Relaxed crystal structures

LiPdPt2B (P-62m), relaxed in r2SCAN+rVV10:
{"group": "P-62m", "cell": {"a": 9.205, "c": 2.773}, "sites": [["Li", "3f", 0.3664, 0, 0], ["Pd", "3f", 0.825, 0, 0], ["Pt", "6k", 0.1643, 0.6817, 0.5], ["B", "1b", 0, 0, 0.5], ["B", "2c", "1/3", "2/3", 0]]}

PdPt2Tl3 (Cmmm), relaxed in r2SCAN+rVV10:
{"group": "Cmmm", "cell": {"a": 5.644, "b": 9.781, "c": 4.649}, "sites": [["Tl", "2a", 0, 0, 0], ["Pd", "2b", 0.5, 0, 0], ["Pt", "4e", 0.25, 0.25, 0], ["Tl", "4j", 0, 0.334, 0.5]]}

Li6PdPt2 (P6/mmm), relaxed in r2SCAN+rVV10:
{"group": "P6/mmm", "cell": {"a": 7.226, "c": 2.653}, "sites": [["Pd", "1a", 0, 0, 0], ["Pt", "2c", "1/3", "2/3", 0], ["Li", "6k", 0.3357, 0, 0.5]]}

PdPt2In3 (Cmmm), relaxed in r2SCAN+rVV10:
{"group": "Cmmm", "cell": {"a": 5.584, "b": 9.623, "c": 4.504}, "sites": [["In", "2a", 0, 0, 0], ["Pd", "2b", 0.5, 0, 0], ["Pt", "4e", 0.25, 0.25, 0], ["In", "4j", 0, 0.3329, 0.5]]}

PdPt2In2Sn (Cmmm), relaxed in r2SCAN+rVV10:
{"group": "Cmmm", "cell": {"a": 5.54, "b": 9.646, "c": 4.551}, "sites": [["Sn", "2a", 0, 0, 0], ["Pd", "2b", 0.5, 0, 0], ["Pt", "4e", 0.25, 0.25, 0], ["In", "4j", 0, 0.3346, 0.5]]}

PdPt2CdIn2 (Cmmm), relaxed in r2SCAN+rVV10:
{"group": "Cmmm", "cell": {"a": 5.64, "b": 9.703, "c": 4.409}, "sites": [["Cd", "2a", 0, 0, 0], ["Pd", "2b", 0.5, 0, 0], ["Pt", "4e", 0.25, 0.25, 0], ["In", "4j", 0, 0.3316, 0.5]]}

PdPt2In2Ga (Cmmm), relaxed in r2SCAN+rVV10:
{"group": "Cmmm", "cell": {"a": 5.472, "b": 9.328, "c": 4.564}, "sites": [["Ga", "2a", 0, 0, 0], ["Pd", "2b", 0.5, 0, 0], ["Pt", "4e", 0.25, 0.25, 0], ["In", "4j", 0, 0.3325, 0.5]]}

Li4PdPt3 (P-6m2), relaxed in r2SCAN+rVV10:
{"group": "P-6m2", "cell": {"a": 2.734, "c": 16.618}, "sites": [["Pd", "1a", 0, 0, 0], ["Pt", "2g", 0, 0, 0.2495], ["Pt", "1b", 0, 0, 0.5], ["Li", "2h", "1/3", "2/3", 0.1245], ["Li", "2h", "1/3", "2/3", 0.3748]]}

Li4IrPdPt2 (P-6m2), relaxed in r2SCAN+rVV10:
{"group": "P-6m2", "cell": {"a": 2.707, "c": 16.81}, "sites": [["Pd", "1a", 0, 0, 0], ["Pt", "2g", 0, 0, 0.2476], ["Ir", "1b", 0, 0, 0.5], ["Li", "2h", "1/3", "2/3", 0.1238], ["Li", "2h", "1/3", "2/3", 0.3746]]}

Li5Ir2PdPt2 (P-6m2), relaxed in r2SCAN+rVV10:
{"group": "P-6m2", "cell": {"a": 2.691, "c": 21.176}, "sites": [["Pd", "1a", 0, 0, 0], ["Pt", "2g", 0, 0, 0.1972], ["Ir", "2g", 0, 0, 0.3981], ["Li", "2h", "1/3", "2/3", 0.0986], ["Li", "2h", "1/3", "2/3", 0.2985], ["Li", "1d", "1/3", "2/3", 0.5]]}

Li4Ir2PdPt2 (R-3m), relaxed in r2SCAN+rVV10:
{"group": "R-3m", "cell": {"a": 2.708, "c": 57.549}, "sites": [["Pd", "3a", 0, 0, 0], ["Pt", "6c", 0, 0, 0.0724], ["Ir", "6c", 0, 0, 0.1478], ["Li", "6c", 0, 0, 0.3696], ["Li", "6c", 0, 0, 0.443]]}

Li5Ir2PdPt2 (Amm2), relaxed in r2SCAN+rVV10:
{"group": "Amm2", "cell": {"a": 4.244, "b": 13.585, "c": 4.626}, "sites": [["Pd", "2a", 0, 0, 0], ["Ir", "4d", 0, 0.2042, -0.0003], ["Pt", "4d", 0, 0.3983, 0.0002], ["Li", "2b", 0.5, 0, 0.3533], ["Li", "4e", 0.5, 0.2005, 0.3367], ["Li", "4e", 0.5, 0.3961, 0.3465]]}
